Relaxed structures from a DFT study of interstitial H in amorphous In-Ga-Zn oxide (In:Ga:Zn = 1:1:4)

They can include metastable forms and reference structures, such as a clean host or a free molecule. Learned potentials proposed many of the starting structures, and made any amorphous part.

A periodic cell (Ga12HIn12O84Zn48, charge -1), relaxed in r2SCAN:
157
Lattice="12.551 0 0 0 12.551 0 0 0 12.551" pbc="T T T"
H 10.781 0.268 0.107
O 6.876 9.158 0.062
O 0.609 8.762 0.204
O 0.678 4.523 0.342
O 10.501 6.206 0.47
In 0.194 6.648 0.484
In 6.971 5.977 0.62
O 8.459 11.709 0.598
O 10.311 2.966 0.692
Zn 1.908 10.166 0.733
O 5.569 11.926 0.679
Zn 3.939 5.744 0.844
Zn 9.509 1.06 0.888
O 5.613 2.362 0.865
Zn 2.086 3.256 0.853
O 0.311 11.373 0.912
Zn 3.738 12.524 0.854
O 7.987 4.344 1.358
O 2.751 1.557 1.533
Zn 1.062 0.487 1.575
Zn 9.936 4.631 1.598
O 10.122 9.653 1.571
Zn 9.984 7.738 1.663
Zn 12.068 9.732 1.784
O 5.371 6.419 1.905
O 8.106 7.269 1.938
Ga 7.05 2.905 1.966
O 3.2 4.36 1.968
O 2.951 11.135 2.041
Zn 6.887 8.843 2.094
O 7.912 1.3 2.236
Ga 9.13 11.035 2.203
O 12.008 7.626 2.265
Zn 6.527 12.347 2.356
In 4.26 2.515 2.682
O 10.041 12.447 2.916
O 7.474 10.629 2.992
O 5.001 0.565 3.271
O 5.994 3.411 3.412
O 0.847 0.582 3.52
O 10.202 5.151 3.496
Zn 2.442 4.984 3.568
Zn 8.483 6.278 3.632
O 5.744 8.431 3.632
Ga 5.429 6.588 3.743
O 0.027 10.493 3.789
In 2.031 11.161 3.843
Zn 11.676 12.32 3.874
In 11.644 6.806 4.093
Zn 8.877 0.877 4.169
O 9.732 7.619 4.321
O 3.028 3.12 4.372
O 0.973 5.838 4.497
Zn 4.438 9.355 4.521
O 6.918 5.955 4.636
O 3.812 6.103 4.599
O 2.61 9.294 4.732
Zn 1.899 1.635 4.774
Zn 9.818 3.851 4.928
Ga 4.762 0.15 5.021
O 8.477 2.519 5.021
Zn 7.142 10.563 4.959
Zn 6.562 2.797 5.142
O 11.718 3.283 5.272
O 2.924 12.462 5.289
Zn 2.115 7.53 5.366
O 5.242 10.933 5.369
Ga 12.2 9.922 5.533
O 10.372 10.149 5.462
O 8.153 12.127 5.539
O 10.901 0.456 5.566
O 12.54 8.106 5.611
Zn 3.911 4.371 5.663
Ga 9.328 8.678 5.722
O 5.695 1.305 6.053
In 0.412 4.635 6.139
O 7.565 9.043 6.104
Ga 11.838 1.763 6.345
Zn 7.172 5.344 6.436
O 5.636 4.067 6.537
Zn 9.805 11.69 6.506
O 1.108 1.467 6.612
O 9.059 4.606 6.698
O 2.277 4.165 6.843
O 0.377 10.97 6.889
Zn 7.231 0.534 6.963
Zn 1.896 12.162 7.018
O 2.112 7.283 7.335
O 9.771 7.916 7.298
Zn 4.694 10.681 7.276
O 5 8.77 7.412
O 11.964 5.816 7.532
Zn 9.944 6.064 7.531
Zn 0.17 7.735 7.563
Ga 6.76 8.225 7.582
O 11.239 2.5 7.932
Zn 9.319 3.041 7.89
Zn 2.104 2.563 8.027
O 7.133 6.474 8.016
O 6.122 11.85 8.068
O 8.367 1.34 8.33
Ga 4.955 3.798 8.252
Zn 2.307 5.596 8.25
O 10.032 11.037 8.323
O 3.313 11.71 8.297
O 3.957 2.281 8.456
Zn 3.662 7.962 8.53
O 4.15 5.422 8.683
Zn 12.079 11.046 8.712
O 11.929 8.933 8.835
Zn 4.726 0.566 8.935
In 9.77 9.03 9.024
O 7.457 9.104 9.136
O 1.196 1.634 9.48
O 1.258 4.623 9.501
O 9.973 6.288 9.545
Ga 6.686 10.802 9.454
Zn 9.359 12.545 9.477
Ga 11.923 1.917 9.55
Zn 8.023 5.531 9.559
O 8.799 3.774 9.684
O 6.093 3.903 9.72
In 11.828 5.264 9.681
Zn 7.417 2.308 9.819
O 2.397 8.787 9.805
O 11.205 0.306 9.995
Zn 5.233 5.768 10.25
O 4.942 7.649 10.306
In 2.942 10.847 10.281
O 5.161 10.699 10.419
O 0.643 10.979 10.414
O 5.778 1.272 10.49
O 7.997 11.528 10.51
O 11.437 3.367 10.619
In 0.404 8.831 10.654
Zn 6.717 8.194 10.87
O 12.444 6.796 10.951
Ga 2.049 1.516 11.107
O 9.806 8.931 11.091
Zn 1.945 4.921 11.234
O 7.738 6.543 11.276
O 3.091 0.074 11.446
Zn 9.543 3.2 11.395
Zn 9.77 6.986 11.401
Zn 3.337 7.951 11.402
In 5.077 3.019 11.521
O 2.956 3.125 11.52
O 8.324 1.729 11.623
Zn 12.113 12.164 11.749
In 6.955 0.232 11.949
Zn 8.695 10.144 12.043
O 5.283 5.068 12.073
O 3.398 9.723 12.177
O 0.617 1.446 12.322
O 2.525 6.454 12.288
Zn 5.252 10.199 12.345
Zn 12.054 3.027 12.513

A periodic cell (Ga12HIn12O84Zn48, charge -1), relaxed in HSE06:
157
Lattice="12.551 0 0 0 12.551 0 0 0 12.551" pbc="T T T"
O 6.856 9.158 0.046
O 0.603 8.769 0.205
H 10.812 0.303 0.271
O 0.684 4.551 0.36
O 10.491 6.23 0.472
In 0.181 6.66 0.487
In 6.968 5.975 0.625
O 8.443 11.709 0.588
O 10.301 3.015 0.671
Zn 1.912 10.17 0.72
O 5.571 11.944 0.652
Zn 2.088 3.247 0.846
Zn 3.941 5.731 0.85
Zn 3.735 12.526 0.844
Zn 9.483 1.114 0.881
O 5.601 2.386 0.876
O 0.322 11.384 0.878
O 7.968 4.361 1.394
O 2.758 1.552 1.537
Zn 1.053 0.499 1.565
Zn 9.919 4.657 1.598
O 10.112 9.664 1.566
Zn 9.978 7.751 1.668
Zn 12.054 9.747 1.753
O 5.377 6.407 1.905
O 8.101 7.272 1.94
Ga 7.039 2.91 1.974
O 3.195 4.348 1.966
O 2.949 11.13 2.034
Zn 6.883 8.844 2.091
O 7.908 1.31 2.234
Ga 9.123 11.052 2.187
O 12.009 7.618 2.262
Zn 6.526 12.353 2.332
In 4.256 2.513 2.679
O 7.471 10.634 2.982
O 10.018 12.419 2.969
O 5.003 0.567 3.259
O 5.981 3.397 3.419
O 0.842 0.572 3.508
O 10.202 5.149 3.505
Zn 2.441 4.966 3.57
Zn 8.477 6.286 3.638
O 5.721 8.425 3.61
Ga 5.425 6.587 3.739
O 0.03 10.486 3.767
In 2.023 11.156 3.818
Zn 11.674 12.316 3.881
In 11.644 6.788 4.073
Zn 8.87 0.865 4.194
O 9.747 7.6 4.343
O 3.027 3.11 4.369
O 0.952 5.81 4.485
Zn 4.437 9.376 4.499
O 6.908 5.964 4.642
O 3.807 6.095 4.592
O 2.605 9.29 4.691
Zn 1.898 1.619 4.761
Zn 9.824 3.848 4.941
Ga 4.766 0.143 5.001
O 8.483 2.513 5.028
Zn 7.153 10.563 4.956
Zn 6.565 2.786 5.141
O 11.726 3.275 5.302
O 2.929 12.443 5.257
Zn 2.132 7.525 5.351
O 5.248 10.933 5.361
Ga 12.218 9.887 5.494
O 10.397 10.118 5.494
O 10.941 0.437 5.59
O 12.547 8.077 5.588
O 8.171 12.106 5.573
Zn 3.914 4.361 5.662
Ga 9.338 8.662 5.734
O 5.702 1.285 6.032
In 0.413 4.638 6.134
O 7.573 9.032 6.091
Ga 11.854 1.755 6.363
Zn 7.165 5.345 6.443
O 5.634 4.055 6.546
Zn 9.837 11.674 6.51
O 1.12 1.442 6.606
O 9.06 4.611 6.704
O 2.261 4.151 6.84
O 0.426 10.909 6.847
Zn 7.226 0.525 6.968
Zn 1.916 12.135 6.983
O 2.134 7.277 7.322
O 9.737 7.918 7.327
Zn 4.707 10.683 7.274
O 5.017 8.778 7.423
O 11.974 5.804 7.529
Zn 9.958 6.065 7.542
Zn 0.195 7.714 7.542
Ga 6.774 8.229 7.579
O 11.229 2.462 7.944
Zn 9.318 3.034 7.893
Zn 2.116 2.528 8.008
O 7.131 6.48 8.021
O 6.117 11.851 8.075
Zn 2.323 5.582 8.236
O 8.359 1.332 8.34
Ga 4.956 3.782 8.259
O 10.109 11.053 8.349
O 3.307 11.697 8.294
O 3.965 2.263 8.44
Zn 3.674 7.968 8.53
Zn 12.144 10.931 8.65
O 4.156 5.403 8.68
O 11.937 8.879 8.837
Zn 4.72 0.551 8.959
In 9.78 9.052 9.024
O 7.461 9.118 9.127
Zn 9.378 0.001 9.485
O 1.181 1.669 9.492
O 1.264 4.687 9.526
Ga 6.681 10.803 9.453
Ga 11.913 1.947 9.578
Zn 8.034 5.533 9.561
O 9.981 6.261 9.553
O 8.78 3.765 9.674
O 6.075 3.884 9.733
In 11.848 5.3 9.689
Zn 7.409 2.303 9.825
O 2.392 8.793 9.802
O 11.138 0.418 10.149
Zn 5.222 5.758 10.252
O 4.937 7.641 10.299
In 2.928 10.848 10.269
O 5.148 10.707 10.398
O 0.622 10.969 10.371
O 5.769 1.272 10.511
O 7.991 11.535 10.499
O 11.44 3.422 10.611
In 0.415 8.831 10.658
Zn 6.716 8.182 10.856
O 12.419 6.824 10.973
Ga 2.043 1.531 11.107
O 9.782 8.935 11.072
Zn 1.952 4.933 11.26
O 7.73 6.535 11.284
O 3.056 0.07 11.43
Zn 9.546 3.202 11.373
Zn 9.77 6.994 11.391
Zn 3.341 7.961 11.398
In 5.082 3.022 11.535
O 2.967 3.126 11.52
O 8.294 1.758 11.656
Zn 12.091 12.199 11.76
In 6.965 0.232 11.936
Zn 8.664 10.139 12.036
O 5.288 5.067 12.074
O 3.393 9.74 12.154
O 0.628 1.501 12.339
O 2.535 6.473 12.301
Zn 5.247 10.218 12.32
Zn 12.045 3.075 12.505

A periodic cell (Ga12HIn12O84Zn48, charge -1), relaxed in r2SCAN:
157
Lattice="12.551 0 0 0 12.551 0 0 0 12.551" pbc="T T T"
Zn 11.969 3.056 0.015
H 10.809 7.217 0.055
O 6.956 9.314 0.055
O 0.655 8.844 0.173
O 0.656 4.562 0.301
In 0.505 6.718 0.483
In 7.298 5.754 0.551
O 8.707 11.923 0.557
O 5.615 12.028 0.648
Zn 1.893 10.258 0.672
Zn 3.756 0.062 0.782
Zn 2.082 3.345 0.818
O 0.177 11.467 0.79
Zn 4.153 5.733 0.859
O 5.562 2.421 0.997
Zn 9.366 1.204 1.157
O 10.614 2.599 1.233
Zn 10.06 7.795 1.419
O 2.698 1.613 1.461
Zn 1.028 0.526 1.551
O 10.129 9.717 1.577
Zn 9.868 4.298 1.699
Zn 12.055 9.805 1.722
O 5.618 6.442 1.838
O 8.266 7.252 1.816
O 3.238 4.407 1.937
O 7.917 4.375 2.048
Zn 6.913 8.716 2.003
O 2.81 11.31 1.953
Ga 6.896 2.904 2.243
O 12.01 7.496 2.158
Ga 9.12 11.081 2.205
Zn 6.425 12.329 2.418
O 7.768 1.287 2.456
In 4.127 2.483 2.731
O 7.459 10.654 2.928
O 10.011 12.494 2.95
O 4.875 0.519 3.293
O 0.848 0.578 3.511
Zn 2.449 5.029 3.516
O 10.298 5.06 3.483
Zn 8.508 6.146 3.493
O 5.777 8.441 3.578
O 5.775 3.351 3.653
Ga 5.494 6.579 3.684
O 0.025 10.491 3.667
In 2.038 11.184 3.826
Zn 11.671 12.367 3.862
In 11.632 6.732 4.017
Zn 8.851 0.874 4.271
O 9.726 7.511 4.305
O 2.884 3.153 4.361
O 0.985 5.827 4.463
O 3.853 6.112 4.527
Zn 4.472 9.337 4.505
O 6.962 5.973 4.607
O 2.628 9.281 4.605
Zn 1.827 1.637 4.821
Zn 9.816 3.847 4.944
Zn 7.142 10.545 4.902
Ga 4.735 0.143 5.062
O 8.472 2.497 5.202
Zn 6.549 2.797 5.316
Zn 2.14 7.534 5.318
O 2.895 12.465 5.301
O 11.695 3.245 5.384
Ga 12.196 9.87 5.392
O 10.37 10.104 5.404
O 5.243 10.924 5.37
O -0.001 8.07 5.521
O 10.92 0.42 5.588
Zn 3.933 4.359 5.591
O 8.157 12.077 5.582
Ga 9.327 8.614 5.661
O 5.658 1.268 6.132
In 0.467 4.606 6.093
O 7.581 9.045 6.052
Ga 11.816 1.72 6.441
Zn 7.175 5.39 6.402
Zn 9.834 11.624 6.497
O 5.596 4.121 6.598
O 1.095 1.466 6.674
O 9.07 4.66 6.662
O 0.45 10.891 6.733
O 2.324 4.174 6.843
Zn 7.237 0.496 6.99
Zn 1.896 12.174 7.025
O 2.139 7.284 7.285
O 9.789 7.926 7.272
Zn 4.692 10.673 7.29
O 4.995 8.771 7.397
O 12.006 5.774 7.516
Zn 10.01 6.069 7.507
Zn 0.193 7.684 7.469
Ga 6.771 8.283 7.552
Zn 9.262 3.012 7.777
O 11.13 2.332 8.034
O 7.123 6.532 7.964
Zn 2.016 2.635 8.13
O 6.087 11.875 8.091
Zn 2.284 5.61 8.228
Ga 4.868 3.88 8.302
O 10.188 11.064 8.34
O 3.319 11.733 8.284
O 8.346 1.307 8.368
O 3.89 2.338 8.512
Zn 12.204 10.826 8.52
Zn 3.756 7.846 8.565
O 4.112 5.524 8.804
O 11.966 8.826 8.801
Zn 4.732 0.645 8.899
In 9.787 9.008 9.011
O 7.477 9.191 9.081
O 1.267 4.531 9.449
Zn 8.068 5.623 9.446
Zn 9.413 12.546 9.45
O 1.081 1.621 9.525
O 8.742 3.836 9.498
O 10.048 6.357 9.547
Ga 6.701 10.864 9.473
Ga 11.812 1.935 9.706
O 6.034 3.905 9.736
In 11.861 5.282 9.7
Zn 7.412 2.381 9.806
O 2.47 8.775 9.805
In 3.002 10.843 10.241
O 0.67 10.95 10.242
Zn 5.404 5.798 10.319
O 4.985 7.664 10.332
O 10.999 0.471 10.441
O 5.178 10.674 10.42
O 5.806 1.283 10.514
O 8.009 11.609 10.528
In 0.48 8.787 10.594
O 11.35 3.45 10.699
O 0.199 6.719 10.936
Zn 6.726 8.323 10.883
O 9.745 8.966 11.047
Ga 2.025 1.559 11.11
O 7.618 6.62 11.118
Zn 1.983 4.967 11.169
Zn 9.397 3.555 11.345
O 3.05 0.085 11.415
Zn 9.644 6.917 11.438
Zn 3.416 7.982 11.429
O 2.972 3.151 11.504
In 5.106 3.004 11.578
Zn 12.281 12.132 11.588
O 8.241 2.051 11.804
In 7.067 0.358 11.981
Zn 8.751 10.259 12.01
O 5.467 5.005 12.121
O 3.432 9.763 12.195
O 0.567 1.463 12.291
O 2.659 6.441 12.334
Zn 5.281 10.286 12.357
O 9.402 5.11 12.48

A periodic cell (Ga12HIn12O84Zn48, charge -1), relaxed in HSE06:
157
Lattice="12.551 0 0 0 12.551 0 0 0 12.551" pbc="T T T"
Zn 11.975 3.069 0.006
H 10.798 7.261 0.042
O 6.933 9.306 0.046
O 0.64 8.854 0.188
O 0.665 4.571 0.305
In 0.508 6.724 0.485
In 7.301 5.754 0.556
O 8.699 11.916 0.553
O 5.619 12.038 0.629
Zn 1.895 10.268 0.659
Zn 3.755 0.066 0.773
Zn 2.092 3.346 0.817
O 0.186 11.485 0.774
Zn 4.156 5.723 0.872
O 5.553 2.427 0.996
Zn 9.354 1.215 1.143
O 10.609 2.608 1.211
Zn 10.06 7.8 1.43
Zn 1.035 0.536 1.544
O 2.708 1.616 1.463
O 10.125 9.72 1.61
Zn 9.855 4.295 1.706
Zn 12.039 9.847 1.693
O 5.625 6.444 1.838
O 8.266 7.247 1.824
O 3.232 4.404 1.946
O 2.808 11.312 1.95
O 7.902 4.365 2.031
Zn 6.9 8.696 1.997
O 12.002 7.431 2.148
Ga 6.887 2.9 2.236
Ga 9.111 11.091 2.202
O 7.76 1.287 2.443
Zn 6.419 12.33 2.402
In 4.127 2.486 2.729
O 7.457 10.662 2.928
O 10.005 12.497 2.947
O 4.874 0.524 3.285
O 0.844 0.574 3.5
Zn 2.453 5.019 3.536
O 10.288 5.053 3.493
Zn 8.51 6.154 3.504
O 5.771 3.341 3.643
O 5.759 8.431 3.569
Ga 5.496 6.573 3.682
O 0.025 10.494 3.667
In 2.028 11.182 3.806
Zn 11.666 12.37 3.863
In 11.632 6.711 4.009
Zn 8.833 0.869 4.261
O 9.747 7.488 4.342
O 2.895 3.141 4.364
O 0.97 5.814 4.473
O 3.862 6.096 4.525
Zn 4.47 9.346 4.497
O 6.96 5.973 4.61
O 2.624 9.285 4.58
Zn 1.83 1.624 4.809
Zn 7.151 10.545 4.906
Ga 4.735 0.136 5.045
Zn 9.824 3.841 4.963
O 8.469 2.497 5.182
Zn 6.545 2.789 5.304
Zn 2.118 7.555 5.326
O 2.897 12.444 5.276
O 11.713 3.248 5.403
Ga 12.202 9.858 5.383
O 10.381 10.087 5.419
O 5.246 10.923 5.364
O 12.55 8.061 5.516
O 10.948 0.415 5.598
Zn 3.94 4.355 5.597
O 8.167 12.074 5.589
Ga 9.338 8.604 5.678
O 7.59 9.036 6.047
O 5.664 1.253 6.107
In 0.461 4.62 6.108
Ga 11.83 1.72 6.445
Zn 7.178 5.389 6.407
Zn 9.851 11.623 6.487
O 5.603 4.109 6.606
O 1.103 1.441 6.665
O 9.077 4.657 6.678
O 0.457 10.861 6.732
O 2.307 4.163 6.844
Zn 7.236 0.496 6.987
Zn 1.905 12.141 6.997
O 2.142 7.282 7.29
O 9.775 7.93 7.299
Zn 4.705 10.678 7.29
O 5.006 8.777 7.406
O 12.014 5.776 7.528
Zn 10.022 6.072 7.519
Zn 0.196 7.685 7.475
Ga 6.779 8.285 7.55
Zn 9.275 3.015 7.806
O 11.14 2.324 8.033
O 7.131 6.537 7.964
Zn 2.045 2.591 8.091
O 6.088 11.881 8.095
Zn 2.3 5.597 8.225
Ga 4.879 3.873 8.309
O 10.19 11.068 8.342
O 3.314 11.721 8.284
O 8.343 1.308 8.372
O 3.909 2.328 8.498
Zn 12.206 10.807 8.515
Zn 3.759 7.856 8.568
O 4.123 5.512 8.8
O 11.963 8.819 8.82
Zn 4.729 0.632 8.925
In 9.786 9.033 9.011
O 7.47 9.202 9.075
Zn 9.421 0.001 9.454
O 1.089 1.656 9.527
O 8.729 3.828 9.514
O 1.264 4.586 9.479
Zn 8.073 5.622 9.451
Ga 6.697 10.867 9.47
O 10.054 6.327 9.555
Ga 11.822 1.956 9.706
O 6.027 3.896 9.749
In 11.873 5.304 9.722
Zn 7.41 2.375 9.813
O 2.459 8.781 9.811
In 2.995 10.842 10.235
O 0.673 10.942 10.241
Zn 5.393 5.793 10.329
O 4.971 7.66 10.334
O 11.012 0.492 10.432
O 5.168 10.681 10.402
O 5.803 1.29 10.534
O 7.997 11.619 10.523
In 0.481 8.795 10.606
O 11.353 3.466 10.692
Zn 6.721 8.31 10.869
O 0.17 6.749 10.963
O 9.708 8.974 11.028
Ga 2.034 1.574 11.105
O 7.601 6.608 11.121
Zn 1.988 4.969 11.196
O 3.037 0.086 11.399
Zn 9.397 3.56 11.354
Zn 9.635 6.919 11.43
Zn 3.409 7.991 11.432
O 2.988 3.153 11.507
In 5.112 3.01 11.588
Zn 12.3 12.15 11.569
O 8.247 2.037 11.815
In 7.07 0.36 11.976
Zn 8.714 10.258 12
O 5.468 5.002 12.129
O 3.427 9.778 12.18
O 0.584 1.485 12.286
Zn 5.277 10.301 12.336
O 2.655 6.457 12.355
O 9.39 5.117 12.487

A periodic cell (Ga12HIn12O84Zn48, charge -1), relaxed in r2SCAN:
157
Lattice="12.551 0 0 0 12.551 0 0 0 12.551" pbc="T T T"
O 6.918 9.283 0.015
O 0.611 4.516 0.248
O 0.732 8.761 0.221
O 10.454 6.148 0.48
In 0.206 6.629 0.472
In 7.003 5.925 0.577
O 8.681 11.756 0.641
O 5.742 12.105 0.63
O 11.526 12.532 0.728
O 10.345 2.809 0.831
Zn 1.96 3.021 0.751
Zn 3.938 5.63 0.792
Zn 2.314 9.915 0.93
O 5.537 2.482 0.969
O 7.998 4.156 1.159
Zn 9.941 0.877 1.293
Zn 0.74 0.486 1.455
Zn 4.001 12.43 1.531
O 2.733 1.358 1.578
Zn 9.989 4.592 1.583
Zn 9.997 7.702 1.605
O 10.234 9.592 1.622
O 1.039 11.076 1.632
O 3.019 4.277 1.844
Zn 12.176 9.719 1.789
O 5.39 6.199 1.879
O 8.096 7.245 1.891
Zn 6.878 8.851 1.985
Ga 6.985 2.891 2.086
O 12.036 7.587 2.237
Ga 9.204 10.932 2.243
O 3.599 10.713 2.386
Zn 6.68 12.343 2.365
O 7.91 1.358 2.498
In 4.175 2.598 2.658
O 7.511 10.591 2.974
O 9.95 12.385 3.068
O 5.04 0.612 3.178
O 10.116 5.174 3.446
O 5.686 8.433 3.444
O 0.703 0.647 3.451
O 5.945 3.479 3.475
Zn 2.359 4.996 3.468
Zn 8.441 6.366 3.638
In 1.881 11.132 3.632
Ga 5.387 6.62 3.688
Zn 4.316 9.614 3.922
O 12.433 10.496 3.894
Zn 11.634 12.307 3.95
In 11.645 6.846 4.085
Zn 8.806 0.847 4.315
O 2.967 3.164 4.332
O 9.729 7.618 4.368
O 0.928 5.828 4.454
O 3.751 6.117 4.5
Zn 1.844 1.639 4.605
O 6.872 6.033 4.623
O 2.555 9.296 4.591
Ga 4.701 0.119 4.911
Zn 9.797 3.936 4.87
Zn 7.086 10.504 4.937
O 2.858 12.46 5.076
Zn 6.516 2.821 5.171
O 11.686 3.322 5.216
O 8.503 2.513 5.27
Zn 2.199 7.595 5.33
O 5.198 10.917 5.252
O 10.805 0.495 5.591
Zn 3.867 4.426 5.596
O 12.512 8.082 5.633
Ga 12.146 9.883 5.579
O 10.317 10.125 5.583
O 8.081 12.077 5.62
Ga 9.29 8.647 5.781
O 5.617 1.296 5.943
In 0.389 4.664 6.111
O 7.524 9.018 6.105
Ga 11.856 1.782 6.26
Zn 7.097 5.454 6.437
O 1.11 1.457 6.481
O 5.595 4.112 6.455
Zn 9.765 11.694 6.543
O 8.982 4.663 6.649
O 2.259 4.195 6.814
Zn 1.916 12.11 6.826
O 0.358 10.977 6.858
Zn 7.057 0.494 6.953
Zn 9.176 2.765 7.196
Zn 4.673 10.684 7.159
O 2.141 7.319 7.301
O 9.733 7.912 7.372
O 11.937 5.832 7.513
O 5.001 8.815 7.487
Zn 9.891 6.047 7.555
Zn 0.197 7.724 7.56
Ga 6.74 8.269 7.632
Zn 2.19 2.484 7.825
O 11.069 2.487 7.779
O 7.119 6.526 8.041
O 3.238 11.597 8.132
O 6.019 11.909 8.102
Ga 4.997 3.809 8.19
Zn 2.351 5.622 8.211
O 8.307 1.383 8.257
O 10.107 11.105 8.377
O 3.998 2.302 8.458
Zn 3.615 8.049 8.525
Zn 12.147 10.951 8.627
O 4.17 5.388 8.663
O 11.937 8.915 8.842
In 9.754 9.097 9.036
Zn 4.593 0.54 9.168
O 7.476 9.208 9.151
O 1.062 1.847 9.284
Zn 9.341 0.046 9.418
Ga 11.79 2.081 9.421
O 6.366 4.055 9.433
O 9.848 6.081 9.541
Ga 6.686 10.906 9.472
Zn 7.434 2.417 9.633
O 1.285 4.888 9.569
Zn 7.934 5.457 9.644
In 11.854 5.389 9.665
O 2.331 8.807 9.835
O 11.009 0.611 10.144
Zn 5.224 5.802 10.189
In 2.935 10.849 10.175
O 4.934 7.676 10.299
H 9.72 3.635 10.38
O 5.136 10.73 10.352
O 0.553 11.057 10.386
O 5.957 1.432 10.489
O 11.317 3.525 10.46
O 8.729 3.666 10.524
O 8 11.661 10.537
O 3.245 0.294 10.721
In 0.348 8.895 10.72
Ga 2.054 1.639 10.821
Zn 6.7 8.251 10.874
O 12.141 6.945 11.019
O 9.824 8.961 11.092
Zn 1.996 4.907 11.296
O 7.729 6.61 11.285
Zn 9.834 6.976 11.355
Zn 3.352 7.982 11.402
O 2.998 3.158 11.457
Zn 12.083 12.296 11.53
In 5.074 2.972 11.567
O 5.319 5.02 11.961
Zn 8.713 10.215 12.014
In 7.292 0.542 12.077
O 3.52 9.794 12.1
O 0.754 1.66 12.157
Zn 8.677 2.767 12.293
Zn 11.896 3.091 12.287
O 2.544 6.489 12.307
Zn 5.343 10.442 12.273

A periodic cell (Ga12HIn12O84Zn48, charge -1), relaxed in HSE06:
157
Lattice="12.551 0 0 0 12.551 0 0 0 12.551" pbc="T T T"
O 6.897 9.28 0.006
O 0.729 8.748 0.213
O 0.605 4.54 0.257
O 10.445 6.155 0.474
In 0.185 6.635 0.462
In 7.001 5.913 0.58
O 8.685 11.755 0.636
O 5.748 12.115 0.618
O 11.537 12.522 0.718
O 10.345 2.813 0.827
Zn 1.964 3.027 0.753
Zn 3.943 5.62 0.792
Zn 2.313 9.897 0.936
O 5.525 2.479 0.989
O 7.986 4.155 1.168
Zn 9.963 0.876 1.29
Zn 0.746 0.473 1.451
Zn 4.011 12.439 1.539
O 2.743 1.367 1.582
Zn 9.982 4.595 1.583
Zn 9.99 7.703 1.607
O 10.231 9.591 1.647
O 1.04 11.061 1.638
O 3.021 4.275 1.848
Zn 12.172 9.714 1.784
O 5.397 6.201 1.87
O 8.092 7.239 1.891
Zn 6.88 8.847 1.986
Ga 6.979 2.883 2.09
O 12.035 7.575 2.231
Ga 9.205 10.942 2.235
O 3.591 10.722 2.383
Zn 6.682 12.347 2.354
O 7.904 1.359 2.508
In 4.171 2.6 2.666
O 7.518 10.594 2.97
O 9.954 12.389 3.063
O 5.041 0.614 3.179
O 0.71 0.643 3.444
O 10.111 5.171 3.444
O 5.663 8.43 3.425
O 5.94 3.471 3.474
Zn 2.351 4.991 3.473
Zn 8.44 6.37 3.643
In 1.881 11.133 3.624
Ga 5.381 6.622 3.679
Zn 4.319 9.633 3.918
O 12.446 10.501 3.903
Zn 11.64 12.305 3.945
In 11.651 6.849 4.074
Zn 8.812 0.847 4.319
O 2.965 3.16 4.328
O 0.891 5.796 4.441
O 9.744 7.586 4.405
O 3.742 6.12 4.491
Zn 1.847 1.628 4.609
O 6.862 6.042 4.618
O 2.557 9.308 4.583
Ga 4.704 0.118 4.906
Zn 9.806 3.94 4.878
Zn 7.099 10.512 4.939
O 2.863 12.45 5.068
Zn 6.517 2.819 5.169
O 11.691 3.319 5.24
O 8.508 2.515 5.273
Zn 2.226 7.617 5.35
O 5.208 10.924 5.251
O 10.828 0.488 5.592
Zn 3.86 4.428 5.591
O 12.525 8.073 5.625
Ga 12.163 9.872 5.575
O 10.337 10.105 5.594
O 8.098 12.076 5.629
Ga 9.304 8.639 5.795
O 5.628 1.287 5.932
In 0.38 4.673 6.111
O 7.541 9.019 6.097
Ga 11.864 1.776 6.268
O 5.587 4.115 6.449
Zn 7.093 5.458 6.434
O 1.114 1.446 6.485
Zn 9.788 11.683 6.534
O 8.985 4.668 6.651
O 2.237 4.195 6.807
Zn 1.921 12.092 6.816
O 0.37 10.953 6.86
Zn 7.061 0.49 6.954
Zn 9.179 2.764 7.195
Zn 4.683 10.69 7.164
O 2.152 7.317 7.309
O 9.726 7.921 7.396
O 11.942 5.826 7.52
O 5.013 8.823 7.489
Zn 9.895 6.052 7.562
Zn 0.203 7.717 7.555
Ga 6.751 8.282 7.625
Zn 2.189 2.484 7.825
O 11.067 2.463 7.782
O 7.126 6.544 8.027
O 3.235 11.589 8.133
O 6.018 11.918 8.111
Ga 5.002 3.813 8.184
Zn 2.351 5.608 8.207
O 8.299 1.393 8.265
O 4.004 2.307 8.435
O 10.113 11.106 8.383
Zn 3.638 8.043 8.532
Zn 12.154 10.922 8.624
O 4.163 5.374 8.672
O 11.938 8.899 8.854
In 9.758 9.112 9.04
O 7.472 9.224 9.145
Zn 4.582 0.551 9.169
O 1.056 1.872 9.296
Zn 9.341 0.053 9.415
Ga 11.787 2.089 9.427
O 6.388 4.071 9.392
O 9.851 6.063 9.546
Ga 6.678 10.912 9.473
Zn 7.42 2.424 9.641
O 1.276 4.925 9.582
Zn 7.936 5.454 9.636
In 11.852 5.397 9.673
O 2.341 8.821 9.833
O 11.001 0.63 10.155
Zn 5.221 5.782 10.196
In 2.937 10.853 10.169
O 4.932 7.658 10.296
O 5.127 10.731 10.344
H 9.717 3.634 10.38
O 0.547 11.038 10.387
O 5.938 1.455 10.502
O 11.319 3.536 10.454
O 8.733 3.659 10.526
O 7.986 11.673 10.534
O 3.218 0.296 10.706
In 0.374 8.883 10.713
Ga 2.044 1.649 10.828
Zn 6.699 8.244 10.862
O 12.14 6.952 11.016
O 9.779 8.953 11.08
Zn 1.99 4.92 11.306
O 7.706 6.594 11.29
Zn 9.815 6.973 11.345
Zn 3.361 7.996 11.401
O 2.995 3.161 11.458
Zn 12.067 12.282 11.515
In 5.054 2.952 11.604
O 5.326 4.99 11.961
Zn 8.674 10.218 12.002
In 7.297 0.548 12.076
O 3.508 9.812 12.094
O 0.76 1.682 12.174
Zn 8.674 2.782 12.295
Zn 11.898 3.109 12.282
O 2.563 6.497 12.307
Zn 5.334 10.454 12.264
